Relaxed structures from a DFT study of one W atom on free-standing monolayer 1H-MoS2 with O in place of one S of the upper face

They can include metastable forms and reference structures, such as a clean host or a free molecule. Learned potentials proposed many of the starting structures, and made any amorphous part.

A slab (Mo27OS53W, net moment 2 μB), relaxed in r2SCAN+rVV10:
82
Lattice="14.2758 8.2421 0 -14.2758 8.2421 0 0 0 17" pbc="T T F"
S 0.461 15.982 6.593
S -1.794 3.396 6.683
S 1.416 2.626 6.867
W -0.774 1.383 7.05
S 3.151 5.486 7.05
S -0.026 5.707 7.014
S -10.937 8.125 6.991
S -9.522 10.964 7.049
S 6.368 5.498 7.101
S -3.285 5.661 7.148
S -7.895 8.226 7.137
S 4.768 8.226 7.125
S 1.589 8.28 7.134
S 7.977 8.256 7.15
S -6.339 10.998 7.133
S 9.467 11.016 7.128
S 1.678 13.537 7.101
S -1.58 13.675 7.118
S 4.819 13.665 7.13
S -6.354 5.511 7.172
S 9.57 5.526 7.156
S -4.779 8.291 7.178
S -1.62 8.317 7.154
S 3.205 10.936 7.159
S -3.18 10.999 7.166
S 0.002 10.964 7.169
S 6.347 10.965 7.154
S 11.403 8.429 7.36
Mo -0.124 3.826 8.415
Mo -12.639 8.909 8.393
Mo 3.092 3.599 8.531
Mo 6.315 3.66 8.643
Mo -3.268 3.774 8.633
Mo 1.575 6.415 8.631
Mo 4.746 6.372 8.639
Mo -9.529 9.138 8.631
Mo 0.093 14.533 8.574
Mo 3.217 14.587 8.638
Mo -7.939 6.403 8.713
Mo 7.951 6.414 8.685
Mo -4.804 6.477 8.747
Mo -1.612 6.48 8.675
Mo 3.191 9.122 8.706
Mo 6.351 9.127 8.697
Mo -6.364 9.187 8.715
Mo -3.193 9.193 8.74
Mo -0.005 9.155 8.72
Mo 9.528 9.217 8.716
Mo 1.622 11.83 8.726
Mo -4.768 11.924 8.705
Mo -1.58 11.895 8.719
Mo 4.774 11.865 8.719
Mo 7.911 11.907 8.715
Mo -3.107 14.649 8.727
Mo 12.871 8.978 9.189
O 0.209 16.274 9.659
S 1.426 2.606 9.926
S 4.649 2.751 10.144
S -1.579 2.871 10.145
S 3.129 5.383 10.14
S -11.163 8.216 10.149
S -0.01 5.474 10.162
S 6.325 5.477 10.207
S 1.594 8.193 10.245
S 4.766 8.168 10.239
S -7.98 8.264 10.244
S -6.396 11.029 10.246
S 1.619 13.707 10.221
S -1.495 13.755 10.238
S -4.753 2.796 10.253
S -6.377 5.499 10.288
S -3.192 5.542 10.253
S 9.531 5.504 10.255
S 7.939 8.237 10.25
S -4.795 8.298 10.305
S -1.596 8.256 10.28
S 3.202 10.933 10.288
S 6.349 10.948 10.272
S -3.189 11.026 10.285
S 0.003 10.968 10.285
S 4.753 13.716 10.257
S 10.986 8.174 10.407

A slab (Mo27OS53W, net moment 4 μB), relaxed in r2SCAN+rVV10:
82
Lattice="14.2758 8.2421 0 -14.2758 8.2421 0 0 0 17" pbc="T T F"
S -14.189 8.195 5.771
S 7.898 8.187 5.946
S -4.731 2.814 5.998
S -1.55 2.766 5.988
S 1.634 2.768 5.993
S -9.465 5.498 6.035
S 6.372 5.479 6.044
S -11.035 8.25 5.982
S 4.758 8.237 6.041
S 11.146 8.287 5.953
S -9.468 10.996 6.044
S 6.38 11.009 6.037
S 1.611 13.718 6.003
S -1.578 13.764 6.035
S -6.304 5.498 6.078
S -3.131 5.495 6.086
S 0.034 5.485 6.072
S 3.194 5.498 6.054
S -4.709 8.247 6.101
S -1.557 8.244 6.102
S 1.598 8.244 6.079
S -7.871 8.251 6.064
S -6.281 11.002 6.08
S -3.127 11.006 6.094
S 0.012 10.998 6.078
S 3.193 10.991 6.055
S -4.682 13.768 6.057
W -1.42 0.876 7.416
Mo 9.481 9.182 7.444
Mo -12.691 9.131 7.462
Mo 0.038 14.732 7.495
Mo -6.31 3.646 7.611
Mo -3.124 3.628 7.603
Mo 0.042 3.61 7.584
Mo 3.204 3.65 7.593
Mo -11.081 6.421 7.554
Mo -7.899 6.417 7.619
Mo -4.717 6.4 7.647
Mo -1.548 6.393 7.646
Mo 1.617 6.4 7.629
Mo 4.787 6.406 7.602
Mo 7.971 6.414 7.576
Mo 11.163 6.543 7.594
Mo -9.49 9.16 7.59
Mo -6.303 9.17 7.64
Mo 0.028 9.17 7.646
Mo 3.197 9.162 7.617
Mo 6.368 9.155 7.562
Mo -7.892 11.908 7.614
Mo -4.702 11.946 7.633
Mo 1.609 11.927 7.606
Mo 4.787 11.914 7.599
Mo -1.549 11.959 7.629
Mo -3.131 9.173 7.659
O 0.044 0.03 8.519
S 1.61 2.655 9.107
S -9.516 5.511 9.146
S 7.989 8.248 9.088
S -11.147 8.251 9.094
S 6.366 10.972 9.144
S 1.578 13.816 9.11
S -1.522 13.901 9.133
S -1.567 2.577 9.195
S 0.043 5.435 9.171
S -6.322 5.477 9.179
S -3.127 5.451 9.187
S 3.211 5.473 9.166
S 6.391 5.505 9.152
S 9.597 5.597 9.153
S -4.725 8.243 9.204
S -1.546 8.237 9.206
S 1.624 8.241 9.187
S 4.804 8.245 9.151
S -7.919 8.252 9.173
S 9.617 10.908 9.195
S -9.492 10.981 9.155
S -6.3 11.021 9.185
S -3.123 11.04 9.2
S 0.034 11.035 9.186
S 3.198 11.011 9.162
Mo 11.146 8.978 9.443
S 11.271 7.839 11.229
